Relaxed structures from a DFT study of these cases:
- C on Si's site with added H near the interface of SiO2 on the polar faces of 4H-SiC
- C on Si's site near the interface of SiO2 on the polar faces of 4H-SiC

They can include metastable forms and reference structures, such as a clean host or a free molecule. Learned potentials proposed many of the starting structures, and made any amorphous part.

A periodic cell (C92H9O63Si119, charge +1), relaxed in HSE06:
283
Lattice="11.0972 0 0 -0.4268 11.089 0 -0.8096 0.6209 25.9901" pbc="T T T"
C 4.057 4.635 0.504
C 3.167 7.625 0.63
C 7.963 1.048 0.735
C 4.932 1.637 0.653
C 0.967 5.3 0.725
C 6.155 6.864 0.703
C 8.272 9.031 0.706
C 10.85 0.114 0.775
C 1.885 2.382 0.768
C 10.013 3.051 0.799
C 7.032 3.89 0.78
C 9.183 6.067 0.808
C 0.18 8.29 0.808
C 5.304 9.819 0.782
C 2.316 10.561 0.765
Si 3.626 2.9 1.233
Si 2.749 5.852 1.165
Si 5.735 5.129 1.286
Si 7.853 7.321 1.344
Si 4.875 8.087 1.325
Si 1.892 8.819 1.34
Si 7.034 10.329 1.266
Si 1.458 0.662 1.383
Si 6.595 2.176 1.35
Si 0.605 3.579 1.388
Si 8.736 4.319 1.391
Si -0.228 6.584 1.436
Si 9.979 9.5 1.378
Si 4.033 11.046 1.358
Si 9.632 1.365 1.502
C 2.747 5.841 3.12
C 6.594 2.152 3.239
C 3.62 2.899 3.164
C 5.728 5.11 3.19
C 7.877 7.318 3.229
C 4.877 8.073 3.211
C 1.902 8.805 3.229
C 7.035 10.316 3.188
C 4.035 11.039 3.239
C 1.468 0.669 3.266
C 9.601 1.389 3.339
C 0.618 3.609 3.269
C 8.735 4.357 3.266
C -0.222 6.571 3.292
C 9.998 9.521 3.262
Si 3.185 1.18 3.849
Si 5.309 3.387 3.835
Si 2.34 4.125 3.815
Si 7.436 5.595 3.843
Si 4.446 6.337 3.801
Si 1.496 7.071 3.842
Si 6.596 8.574 3.814
Si 3.603 9.31 3.844
Si 6.171 0.43 3.853
Si 0.21 1.896 3.92
Si 8.298 2.634 3.887
Si 10.444 4.844 3.889
Si 9.581 7.804 3.881
Si 0.617 10.026 3.873
Si 8.726 10.751 3.894
C 5.313 3.38 5.742
C 2.344 4.123 5.733
C 7.441 5.597 5.74
C 4.451 6.338 5.705
C 1.493 7.072 5.743
C 6.596 8.569 5.713
C 3.604 9.308 5.737
C 6.171 0.418 5.751
C 3.185 1.172 5.757
C 0.201 1.897 5.797
C 8.296 2.633 5.771
C 10.442 4.85 5.771
C 9.585 7.807 5.769
C 0.622 10.029 5.773
C 8.726 10.755 5.78
Si 5.728 5.112 6.339
Si 7.864 7.329 6.341
Si 4.885 8.067 6.3
Si 1.482 0.669 6.395
Si 9.578 1.397 6.382
Si 6.587 2.14 6.372
Si 3.614 2.891 6.378
Si 0.639 3.629 6.376
Si 8.727 4.363 6.366
Si 2.763 5.842 6.362
Si -0.218 6.578 6.364
Si 1.909 8.798 6.367
Si 10.012 9.531 6.392
Si 7.016 10.278 6.377
Si 4.038 11.025 6.369
C 8.728 4.364 8.249
C 5.723 5.117 8.235
C -0.215 6.585 8.247
C 7.858 7.339 8.23
C 4.888 8.064 8.178
C 1.482 0.671 8.287
C 9.574 1.393 8.259
C 6.581 2.131 8.261
C 3.617 2.879 8.282
C 0.646 3.633 8.258
C 2.763 5.842 8.274
C 1.915 8.798 8.271
C 10.019 9.535 8.282
C 7.015 10.278 8.283
C 4.038 11.015 8.28
Si 10.037 3.111 8.846
Si 6.99 3.866 8.832
Si 9.155 6.121 8.823
Si 6.15 6.847 8.811
Si 3.211 7.571 8.835
Si 5.308 9.762 8.845
Si 7.87 0.919 8.913
Si 4.888 1.644 8.935
Si 1.91 2.403 8.918
Si 4.034 4.599 8.905
Si 1.053 5.353 8.905
Si 0.209 8.299 8.896
Si 8.306 9.05 8.894
Si 2.331 10.527 8.905
Si -0.663 11.271 8.902
C 10.043 3.106 10.707
C 6.958 3.894 10.685
C 9.116 6.152 10.676
C 7.843 0.895 10.825
C 1.906 2.413 10.822
C 4.036 4.581 10.811
C 1.077 5.381 10.814
C 5.99 7.002 10.774
C 3.437 7.631 10.802
C 0.256 8.292 10.789
C 8.324 9.053 10.789
C 5.256 9.533 10.813
C 2.323 10.533 10.793
C -0.667 11.281 10.791
C 4.891 1.593 10.865
C 4.896 8.05 10.912
Si 8.719 4.372 11.093
Si 1.467 0.685 11.403
Si 5.719 5.141 11.39
Si 2.828 5.856 11.447
Si -0.262 6.577 11.396
Si 7.831 7.357 11.398
Si 1.976 8.816 11.421
Si 10.049 9.547 11.389
Si 7.012 10.216 11.448
Si 9.577 1.421 11.453
Si 6.595 2.17 11.451
Si 3.602 2.869 11.499
Si 0.611 3.636 11.454
Si 4.01 10.923 11.486
H 4.95 8.212 12.68
C 8.734 4.349 12.814
C 10.026 9.559 13.248
C 1.479 0.68 13.253
C 5.809 5.113 13.272
C 2.803 5.874 13.345
C -0.284 6.537 13.289
C 7.879 7.288 13.301
C 1.913 8.794 13.299
C 7.013 10.264 13.343
C 9.583 1.457 13.422
C 6.621 2.184 13.371
C 0.566 3.633 13.401
C 4.022 10.963 13.41
C 3.585 2.921 13.451
Si 10.193 4.797 13.841
Si 7.637 5.444 13.798
Si 9.603 7.821 13.841
C 4.926 8.082 13.768
Si 8.356 2.888 13.871
Si 1.428 7.071 13.889
Si 0.624 10.048 13.872
Si 8.741 10.778 13.924
Si 6.169 0.436 13.973
Si 3.162 1.148 13.955
Si 0.23 1.876 13.992
Si 5.35 3.418 13.953
Si 2.25 4.201 14.031
Si 4.55 6.29 14.009
Si 6.694 8.541 14.093
Si 3.528 9.245 14.174
C 8.72 4.411 15.131
H 1.285 7.127 15.339
O 9.597 7.958 15.469
O 0.655 10.216 15.51
O 6.062 0.458 15.585
O 2.956 1.013 15.579
O 0.444 1.659 15.646
O 5.521 3.593 15.582
O 2.002 4.492 15.641
O 4.758 6.082 15.617
O 8.787 10.527 15.552
O 7.083 8.579 15.69
O 3.197 9.015 15.766
Si 1.533 0.532 16.219
H 8.705 4.448 16.216
Si 8.588 9.029 16.167
Si 5.17 4.832 16.563
H 10.405 1.798 17.091
Si 2.393 5.102 17.106
O 2.444 6.717 17.113
Si 6.213 0.775 17.155
Si 3.025 8.233 17.194
O 7.46 1.78 17.323
O 3.853 4.487 17.424
O 4.892 1.516 17.741
O 6.256 5.208 17.683
O 8.865 8.97 17.727
O 4.508 8.196 17.814
O 1.242 11.452 17.811
O 10.024 1.558 17.943
O 6.033 10.428 17.866
O 2.009 9.025 18.165
O 1.482 4.547 18.317
Si 8.614 2.166 18.39
O 8.717 3.788 18.512
Si 5.571 9.079 18.639
O 8.95 6.491 18.715
Si 8.415 8.005 18.946
O 6.803 8.1 18.985
Si 1.454 10.31 18.977
Si 4.538 2.218 19.166
O 2.971 2.579 19.301
Si 5.872 5.026 19.29
O 5.447 3.488 19.493
Si 8.698 5.082 19.49
Si 1.866 3.691 19.657
H 4.837 5.956 19.73
O 0.037 10.074 19.693
O 8.181 1.462 19.78
O 4.872 9.539 20.006
O 7.227 5.232 20.146
O 0.514 2.992 20.203
O 2.509 10.648 20.177
O 4.966 1.135 20.271
O 9.036 8.601 20.295
O 9.794 4.862 20.645
Si 4.059 10.748 20.679
O 2.418 4.66 20.861
Si 10.071 9.706 20.851
Si 8.66 1.179 21.291
Si -0.522 3.603 21.301
O 9.221 10.986 21.351
O 9.521 2.479 21.745
O 1.052 6.705 21.76
O -0.242 9.024 22.091
O 7.33 0.956 22.206
Si 1.65 5.252 22.168
O 4.515 10.677 22.23
O 0.412 4.224 22.492
Si 0.195 7.637 22.766
Si 5.618 11.531 23.068
O 9.973 6.791 23.219
O 2.538 5.502 23.498
O 5.218 1.567 23.848
O 8.829 4.463 24.124
O 1.146 7.916 24.052
O 4.117 3.703 24.235
O 9.758 2.034 24.337
O 5.077 5.996 24.319
O 3.934 8.188 24.28
O 6.677 8.25 24.296
O 2.38 10.12 24.346
O 6.169 10.658 24.299
O -0.002 11.25 24.348
O 2.621 1.589 24.381
O 8.713 10.377 24.356
Si 9.591 5.876 24.484
Si 3.679 5.178 24.602
Si 4.074 2.208 24.757
Si 5.317 7.518 24.824
Si 2.439 8.565 24.769
Si 7.315 9.676 24.84
Si 1.497 11.325 24.911
Si 9.631 11.63 24.9
Si 8.796 3.123 25.062
O -0.101 5.662 25.307
O 7.446 2.146 25.353
O 8.557 6.765 25.368
H 0.993 3.011 25.664
H 6.255 4.496 25.676
H -0.652 8.865 25.704
H 4.465 10.452 25.68

A periodic cell (C92H9O63Si119, net moment 1 μB), relaxed in HSE06:
283
Lattice="11.0972 0 0 -0.4268 11.089 0 -0.8096 0.6209 25.9901" pbc="T T T"
C 4.058 4.636 0.502
C 4.932 1.637 0.649
C 3.166 7.626 0.628
C 7.963 1.049 0.732
C 0.967 5.3 0.723
C 6.154 6.864 0.701
C 8.272 9.032 0.703
C 10.849 0.114 0.771
C 1.885 2.383 0.764
C 10.013 3.053 0.795
C 7.032 3.891 0.777
C 9.183 6.068 0.805
C 0.18 8.29 0.804
C 5.304 9.82 0.779
C 2.316 10.562 0.762
Si 3.626 2.9 1.234
Si 2.749 5.853 1.168
Si 5.735 5.13 1.289
Si 7.853 7.322 1.346
Si 4.875 8.088 1.327
Si 1.892 8.819 1.342
Si 7.033 10.329 1.269
Si 1.458 0.663 1.384
Si 6.596 2.177 1.351
Si 0.605 3.58 1.389
Si 8.736 4.32 1.392
Si -0.228 6.585 1.436
Si 9.98 9.501 1.378
Si 4.033 11.046 1.36
Si 9.632 1.366 1.502
C 2.748 5.842 3.118
C 6.594 2.153 3.235
C 3.62 2.9 3.159
C 5.728 5.111 3.187
C 7.877 7.319 3.226
C 4.877 8.074 3.208
C 1.902 8.806 3.227
C 7.035 10.316 3.185
C 4.035 11.039 3.236
C 1.467 0.67 3.261
C 9.601 1.389 3.335
C 0.618 3.609 3.265
C 8.735 4.357 3.263
C -0.222 6.572 3.287
C 9.998 9.522 3.257
Si 5.309 3.387 3.837
Si 2.341 4.125 3.817
Si 7.437 5.596 3.847
Si 4.446 6.339 3.808
Si 1.496 7.072 3.845
Si 6.594 8.574 3.82
Si 6.171 0.431 3.856
Si 3.184 1.181 3.851
Si 0.21 1.897 3.922
Si 8.297 2.634 3.889
Si 10.444 4.845 3.891
Si 9.582 7.805 3.883
Si 3.604 9.31 3.85
Si 0.617 10.027 3.875
Si 8.726 10.752 3.896
C 6.171 0.419 5.747
C 5.313 3.38 5.736
C 2.343 4.123 5.727
C 7.441 5.597 5.736
C 4.452 6.34 5.704
C 1.493 7.073 5.739
C 6.594 8.569 5.712
C 3.605 9.307 5.737
C 3.184 1.174 5.752
C 0.2 1.898 5.795
C 8.296 2.634 5.769
C 10.442 4.85 5.768
C 9.586 7.808 5.763
C 0.621 10.031 5.767
C 8.726 10.756 5.775
Si 5.727 5.112 6.344
Si 7.865 7.331 6.346
Si 4.885 8.067 6.324
Si 1.483 0.669 6.398
Si 9.578 1.396 6.384
Si 6.585 2.139 6.374
Si 3.614 2.892 6.381
Si 0.64 3.63 6.378
Si 8.726 4.364 6.369
Si 2.764 5.842 6.367
Si -0.217 6.58 6.367
Si 1.909 8.8 6.372
Si 10.012 9.531 6.395
Si 7.017 10.277 6.383
Si 4.037 11.026 6.375
C 8.728 4.364 8.247
C 5.723 5.115 8.225
C -0.214 6.585 8.245
C 7.862 7.34 8.22
C 4.888 8.065 8.194
C 1.482 0.671 8.287
C 9.574 1.393 8.257
C 6.581 2.13 8.259
C 3.617 2.882 8.281
C 0.646 3.633 8.257
C 2.762 5.84 8.262
C 1.912 8.8 8.26
C 10.017 9.535 8.281
C 7.017 10.279 8.273
C 4.036 11.018 8.27
Si 10.037 3.112 8.846
Si 6.986 3.869 8.832
Si 9.154 6.125 8.822
Si 6.154 6.845 8.842
Si 7.868 0.914 8.913
Si 4.886 1.641 8.935
Si 1.911 2.403 8.919
Si 4.036 4.607 8.906
Si 1.058 5.355 8.904
Si 3.207 7.57 8.865
Si 0.212 8.302 8.896
Si 8.299 9.048 8.895
Si 5.307 9.766 8.877
Si 2.336 10.522 8.906
Si -0.662 11.269 8.902
C 10.045 3.105 10.707
C 6.96 3.892 10.686
C 9.12 6.15 10.675
C 7.847 0.897 10.825
C 1.909 2.413 10.821
C 4.039 4.593 10.813
C 1.076 5.378 10.813
C 6.017 6.977 10.753
C 3.4 7.622 10.779
C 0.25 8.293 10.788
C 8.314 9.05 10.791
C 5.264 9.57 10.795
C 2.33 10.527 10.795
C -0.666 11.279 10.79
C 4.89 1.599 10.864
C 4.897 8.051 10.976
Si 8.719 4.373 11.09
Si 1.474 0.678 11.4
Si 9.577 1.419 11.448
Si 6.596 2.172 11.445
Si 5.732 5.16 11.391
Si 2.828 5.878 11.446
Si -0.262 6.576 11.391
Si 7.816 7.344 11.397
Si 1.983 8.798 11.419
Si 10.041 9.542 11.385
Si 6.991 10.216 11.447
Si 3.607 2.879 11.493
Si 0.614 3.637 11.45
Si 4.029 10.918 11.483
H 4.941 8.155 12.672
C 8.735 4.35 12.812
C 10.026 9.559 13.248
C 1.48 0.68 13.254
C 5.809 5.11 13.283
C -0.282 6.537 13.288
C 7.883 7.288 13.308
C 1.911 8.795 13.303
C 9.584 1.457 13.419
C 6.622 2.183 13.37
C 3.586 2.921 13.449
C 0.568 3.633 13.401
C 2.804 5.872 13.353
C 7.017 10.266 13.35
C 4.021 10.966 13.415
Si 10.195 4.798 13.836
Si 7.637 5.446 13.797
Si 9.603 7.82 13.839
C 4.927 8.079 13.787
Si 8.357 2.887 13.865
Si 1.43 7.071 13.889
Si 0.626 10.045 13.868
Si 8.74 10.777 13.921
Si 6.169 0.433 13.969
Si 3.165 1.147 13.951
Si 0.23 1.876 13.986
Si 5.35 3.417 13.951
Si 2.255 4.203 14.028
Si 4.551 6.293 14.017
Si 6.688 8.54 14.093
Si 3.534 9.24 14.169
C 8.724 4.408 15.129
H 1.279 7.123 15.339
O 9.608 7.961 15.471
O 0.654 10.217 15.511
O 6.063 0.464 15.587
O 2.953 1.023 15.581
O 0.437 1.659 15.647
O 5.516 3.575 15.588
O 2.009 4.482 15.647
O 4.746 6.065 15.631
O 8.796 10.533 15.555
O 7.09 8.583 15.696
O 3.189 9.023 15.771
Si 1.532 0.533 16.211
H 8.71 4.443 16.214
Si 8.596 9.032 16.16
Si 5.168 4.815 16.563
H 10.398 1.777 17.074
Si 2.399 5.098 17.103
O 2.448 6.713 17.123
Si 6.21 0.78 17.151
Si 3.023 8.232 17.187
O 7.456 1.787 17.33
O 3.855 4.477 17.441
O 4.891 1.52 17.748
O 6.257 5.19 17.686
O 8.871 8.973 17.725
O 4.506 8.199 17.816
O 1.243 11.451 17.808
O 10.026 1.564 17.939
O 6.03 10.436 17.872
O 2.008 9.017 18.17
O 1.483 4.547 18.319
Si 8.616 2.167 18.387
O 8.719 3.788 18.522
Si 5.57 9.082 18.634
O 8.949 6.493 18.719
Si 8.416 8.01 18.939
O 6.804 8.104 18.984
Si 1.455 10.309 18.969
Si 4.536 2.219 19.171
O 2.968 2.575 19.313
Si 5.869 5.023 19.288
O 5.442 3.488 19.513
Si 8.695 5.085 19.493
Si 1.865 3.692 19.656
H 4.837 5.958 19.728
O 0.039 10.076 19.695
O 8.188 1.462 19.779
O 4.876 9.538 20.007
O 7.223 5.234 20.148
O 0.51 2.997 20.205
O 2.509 10.646 20.174
O 4.964 1.135 20.276
O 9.035 8.604 20.293
O 9.789 4.867 20.652
Si 4.059 10.745 20.676
Si 10.072 9.707 20.848
O 2.417 4.659 20.864
Si 8.661 1.179 21.29
Si -0.525 3.607 21.302
O 9.224 10.987 21.352
O 9.519 2.48 21.746
O 1.051 6.704 21.76
O -0.243 9.023 22.089
O 7.33 0.956 22.202
Si 1.65 5.251 22.169
O 4.514 10.674 22.229
O 0.41 4.225 22.493
Si 0.194 7.637 22.766
Si 5.617 11.532 23.065
O 9.972 6.792 23.218
O 2.537 5.502 23.499
O 5.216 1.57 23.842
O 1.147 7.917 24.049
O 8.831 4.461 24.119
O 4.114 3.703 24.231
O 9.758 2.034 24.334
O 5.075 5.998 24.314
O 3.933 8.188 24.277
O 6.673 8.253 24.291
O 2.376 10.119 24.342
O 6.169 10.66 24.295
O -0.003 11.252 24.345
O 2.622 1.587 24.377
O 8.711 10.379 24.352
Si 9.59 5.876 24.484
Si 3.678 5.178 24.605
Si 4.074 2.208 24.756
Si 5.316 7.519 24.825
Si 2.438 8.566 24.771
Si 7.313 9.678 24.84
Si 1.497 11.325 24.911
Si 9.631 11.631 24.901
Si 8.797 3.123 25.062
O 7.446 2.147 25.348
O -0.101 5.666 25.303
O 8.551 6.762 25.364
H 0.992 3.012 25.66
H 6.256 4.498 25.674
H -0.651 8.866 25.701
H 4.465 10.453 25.677

A periodic cell (C92H9O63Si119, charge -1), relaxed in HSE06:
283
Lattice="11.0972 0 0 -0.4268 11.089 0 -0.8096 0.6209 25.9901" pbc="T T T"
C 4.057 4.635 0.499
C 4.932 1.636 0.646
C 3.165 7.626 0.626
C 7.962 1.049 0.73
C 0.966 5.3 0.721
C 6.153 6.863 0.698
C 8.27 9.032 0.7
C 10.848 0.114 0.77
C 1.884 2.382 0.761
C 10.012 3.052 0.792
C 7.031 3.891 0.775
C 9.181 6.067 0.803
C 0.179 8.29 0.802
C 5.303 9.819 0.776
C 2.315 10.562 0.76
Si 3.625 2.899 1.234
Si 2.748 5.852 1.169
Si 5.734 5.129 1.29
Si 7.852 7.321 1.346
Si 4.874 8.088 1.328
Si 1.891 8.819 1.343
Si 7.032 10.329 1.27
Si 1.457 0.663 1.384
Si 6.595 2.177 1.351
Si 0.605 3.579 1.39
Si 8.735 4.32 1.393
Si -0.229 6.584 1.436
Si 9.978 9.5 1.378
Si 4.033 11.045 1.36
Si 9.631 1.366 1.502
C 2.747 5.842 3.114
C 6.594 2.152 3.232
C 3.619 2.899 3.155
C 5.727 5.11 3.184
C 7.876 7.319 3.223
C 4.876 8.073 3.204
C 1.901 8.806 3.224
C 7.034 10.316 3.182
C 4.034 11.039 3.232
C 1.467 0.669 3.258
C 9.601 1.389 3.332
C 0.617 3.609 3.262
C 8.735 4.357 3.26
C -0.223 6.571 3.284
C 9.997 9.522 3.253
Si 5.308 3.387 3.838
Si 2.34 4.125 3.818
Si 7.436 5.595 3.848
Si 4.446 6.34 3.81
Si 1.496 7.072 3.846
Si 6.593 8.574 3.822
Si 6.17 0.43 3.857
Si 3.184 1.18 3.853
Si 0.209 1.896 3.923
Si 8.297 2.634 3.891
Si 10.444 4.845 3.892
Si 9.581 7.805 3.884
Si 3.604 9.309 3.852
Si 0.616 10.027 3.876
Si 8.726 10.751 3.897
C 6.171 0.419 5.743
C 3.184 1.174 5.748
C 5.312 3.379 5.731
C 2.343 4.122 5.722
C 7.441 5.597 5.732
C 4.452 6.34 5.701
C 1.493 7.072 5.735
C 6.594 8.568 5.709
C 3.605 9.307 5.734
C 0.2 1.898 5.792
C 8.296 2.634 5.766
C 10.442 4.85 5.765
C 9.587 7.809 5.759
C 0.62 10.031 5.763
C 8.726 10.756 5.771
Si 5.727 5.111 6.346
Si 7.866 7.331 6.349
Si 4.886 8.067 6.332
Si 1.483 0.668 6.401
Si 9.578 1.396 6.387
Si 6.585 2.139 6.378
Si 3.614 2.892 6.384
Si 0.641 3.63 6.38
Si 8.726 4.364 6.372
Si 2.764 5.841 6.369
Si -0.216 6.58 6.37
Si 1.908 8.801 6.375
Si 10.012 9.531 6.398
Si 7.017 10.277 6.386
Si 4.036 11.026 6.379
C 8.729 4.364 8.244
C 5.724 5.114 8.218
C -0.213 6.585 8.241
C 7.863 7.339 8.213
C 4.889 8.065 8.194
C 1.483 0.671 8.284
C 9.575 1.393 8.254
C 6.582 2.13 8.256
C 3.618 2.884 8.278
C 0.646 3.632 8.253
C 2.762 5.839 8.254
C 1.911 8.801 8.252
C 10.015 9.535 8.278
C 7.018 10.28 8.266
C 4.036 11.019 8.264
Si 10.038 3.112 8.848
Si 6.985 3.87 8.836
Si 9.154 6.127 8.826
Si 6.156 6.843 8.849
Si 7.869 0.912 8.917
Si 4.885 1.641 8.938
Si 1.913 2.403 8.921
Si 4.038 4.611 8.911
Si 1.06 5.355 8.906
Si 3.206 7.57 8.869
Si 0.213 8.303 8.899
Si 8.296 9.047 8.901
Si 5.308 9.767 8.885
Si 2.339 10.52 8.909
Si -0.661 11.269 8.905
C 10.047 3.105 10.704
C 6.962 3.89 10.685
C 9.123 6.15 10.673
C 6.037 6.958 10.727
C 3.373 7.614 10.748
C 7.852 0.897 10.823
C 1.911 2.413 10.819
C 4.043 4.597 10.813
C 1.076 5.375 10.809
C 0.247 8.294 10.784
C 8.31 9.049 10.791
C 5.271 9.596 10.77
C 2.333 10.525 10.793
C -0.664 11.279 10.787
C 4.89 1.603 10.861
Si 8.72 4.374 11.09
C 4.896 8.049 11.098
Si 1.479 0.676 11.401
Si 9.579 1.42 11.448
Si 6.599 2.171 11.443
Si 5.738 5.167 11.402
Si 2.828 5.888 11.448
Si -0.26 6.575 11.39
Si 7.81 7.34 11.408
Si 1.986 8.79 11.423
Si 10.036 9.541 11.384
Si 3.611 2.884 11.494
Si 0.617 3.639 11.451
Si 6.982 10.215 11.458
Si 4.038 10.915 11.488
H 4.904 8.047 12.178
C 8.738 4.352 12.811
C 10.026 9.56 13.24
C 1.484 0.68 13.253
C 5.81 5.117 13.297
C 2.809 5.878 13.348
C -0.279 6.537 13.283
C 7.882 7.29 13.319
C 1.917 8.794 13.305
C 9.59 1.459 13.414
C 6.626 2.183 13.36
C 3.59 2.923 13.445
C 0.575 3.635 13.398
C 7.018 10.268 13.36
C 4.025 10.967 13.415
Si 10.199 4.8 13.831
Si 7.637 5.452 13.797
Si 9.602 7.821 13.835
Si 3.174 1.144 13.947
Si 8.359 2.888 13.858
Si 5.356 3.418 13.945
Si 1.438 7.072 13.884
Si 0.631 10.038 13.863
Si 8.739 10.778 13.917
Si 6.17 0.43 13.964
Si 0.236 1.878 13.983
Si 2.265 4.214 14.021
Si 4.562 6.343 14.049
C 4.931 8.079 13.974
Si 6.638 8.529 14.121
Si 3.571 9.206 14.187
C 8.73 4.405 15.124
H 1.281 7.107 15.335
O 9.656 7.974 15.467
O 0.626 10.227 15.504
O 6.064 0.488 15.586
O 2.952 1.028 15.579
O 0.44 1.666 15.648
O 5.529 3.498 15.591
O 2.013 4.472 15.647
O 4.672 5.936 15.645
O 8.832 10.554 15.554
O 7.149 8.597 15.713
O 3.078 9.082 15.793
Si 1.533 0.529 16.201
H 8.721 4.439 16.209
Si 8.643 9.047 16.152
Si 5.15 4.725 16.568
Si 6.206 0.806 17.143
H 10.397 1.765 17.056
Si 2.415 5.084 17.099
O 2.468 6.698 17.141
Si 3.002 8.239 17.173
O 7.456 1.808 17.335
O 3.843 4.403 17.471
O 6.246 5.118 17.686
O 8.924 8.988 17.724
O 4.895 1.554 17.757
O 4.498 8.226 17.785
O 1.251 11.431 17.802
O 10.033 1.577 17.931
O 6.023 10.469 17.878
O 1.989 8.978 18.209
O 1.482 4.543 18.317
Si 8.624 2.178 18.382
O 8.732 3.797 18.535
Si 5.568 9.095 18.601
O 8.948 6.505 18.724
Si 8.424 8.03 18.919
O 6.813 8.124 18.942
Si 1.454 10.296 18.967
Si 4.523 2.223 19.186
O 2.949 2.554 19.344
Si 5.855 5.013 19.286
Si 8.686 5.099 19.494
O 5.41 3.494 19.58
Si 1.855 3.691 19.653
H 4.835 5.975 19.699
O 0.037 10.094 19.707
O 8.199 1.468 19.776
O 4.884 9.526 19.995
O 7.211 5.241 20.142
O 0.492 3.011 20.207
O 2.511 10.634 20.174
O 4.963 1.123 20.274
O 9.022 8.618 20.291
O 9.771 4.885 20.668
Si 4.063 10.73 20.663
Si 10.064 9.715 20.846
O 2.407 4.658 20.866
Si 8.659 1.187 21.288
Si -0.539 3.621 21.304
O 9.222 10.995 21.365
O 9.509 2.491 21.754
O 1.049 6.708 21.763
O -0.255 9.024 22.09
O 7.325 0.961 22.198
Si 1.644 5.252 22.168
O 4.519 10.659 22.22
O 0.4 4.233 22.498
Si 0.188 7.64 22.764
Si 5.613 11.527 23.055
O 9.968 6.793 23.218
O 2.533 5.5 23.499
O 5.207 1.562 23.834
O 1.142 7.921 24.049
O 8.829 4.46 24.118
O 4.116 3.702 24.229
O 9.757 2.033 24.334
O 5.071 5.998 24.311
O 3.929 8.188 24.276
O 6.669 8.254 24.289
O 2.376 10.12 24.341
O 6.169 10.662 24.289
O -0.004 11.251 24.343
O 2.618 1.588 24.376
O 8.71 10.378 24.352
Si 9.589 5.875 24.483
Si 3.676 5.177 24.604
Si 4.073 2.207 24.754
Si 5.312 7.519 24.825
Si 2.435 8.566 24.771
Si 7.31 9.679 24.839
Si 1.495 11.326 24.912
Si 9.63 11.63 24.901
Si 8.795 3.123 25.062
O 7.443 2.148 25.345
O -0.102 5.667 25.301
O 8.548 6.76 25.362
H 0.991 3.012 25.658
H 6.255 4.498 25.671
H -0.652 8.865 25.698
H 4.464 10.453 25.674
